Relaxed crystal structures

MgBe2P2 (P-3m1), relaxed in HSE06:
{"group": "P-3m1", "cell": {"a": 3.636, "c": 6.195}, "sites": [["Mg", "1a", 0, 0, 0], ["Be", "2d", "1/3", "2/3", 0.373], ["P", "2d", "1/3", "2/3", 0.7321]]}

MgBe2N2 (P-3m1), relaxed in HSE06:
{"group": "P-3m1", "cell": {"a": 2.931, "c": 5.051}, "sites": [["Mg", "1a", 0, 0, 0], ["Be", "2d", "1/3", "2/3", 0.3722], ["N", "2d", "1/3", "2/3", 0.7225]]}

Mg3N2 (P-3m1), relaxed in HSE06:
{"group": "P-3m1", "cell": {"a": 3.412, "c": 5.644}, "sites": [["Mg", "1a", 0, 0, 0], ["Mg", "2d", "1/3", "2/3", 0.3423], ["N", "2d", "1/3", "2/3", 0.7555]]}

Mg3As2 (P-3m1), relaxed in HSE06:
{"group": "P-3m1", "cell": {"a": 4.267, "c": 6.717}, "sites": [["Mg", "1a", 0, 0, 0], ["Mg", "2d", "1/3", "2/3", 0.3575], ["As", "2d", "1/3", "2/3", 0.7681]]}

Mg3P2 (P-3m1), relaxed in HSE06:
{"group": "P-3m1", "cell": {"a": 4.142, "c": 6.518}, "sites": [["Mg", "1a", 0, 0, 0], ["Mg", "2d", "1/3", "2/3", 0.3549], ["P", "2d", "1/3", "2/3", 0.7654]]}

CaMg2P2 (P-3m1), relaxed in HSE06:
{"group": "P-3m1", "cell": {"a": 4.232, "c": 6.948}, "sites": [["Ca", "1a", 0, 0, 0], ["Mg", "2d", "1/3", "2/3", 0.3652], ["P", "2d", "1/3", "2/3", 0.7464]]}

CaMg2As2 (P-3m1), relaxed in HSE06:
{"group": "P-3m1", "cell": {"a": 4.357, "c": 7.115}, "sites": [["Ca", "1a", 0, 0, 0], ["Mg", "2d", "1/3", "2/3", 0.3658], ["As", "2d", "1/3", "2/3", 0.7494]]}

Mg2H2Se (P-3m1), relaxed in HSE06:
{"group": "P-3m1", "cell": {"a": 3.795, "c": 5.628}, "sites": [["Se", "1a", 0, 0, 0], ["Mg", "2d", "1/3", "2/3", 0.278], ["H", "2d", "1/3", "2/3", 0.6098]]}

Mg2H2Te (P-3m1), relaxed in HSE06:
{"group": "P-3m1", "cell": {"a": 4.101, "c": 5.783}, "sites": [["Te", "1a", 0, 0, 0], ["Mg", "2d", "1/3", "2/3", 0.2906], ["H", "2d", "1/3", "2/3", 0.6044]]}
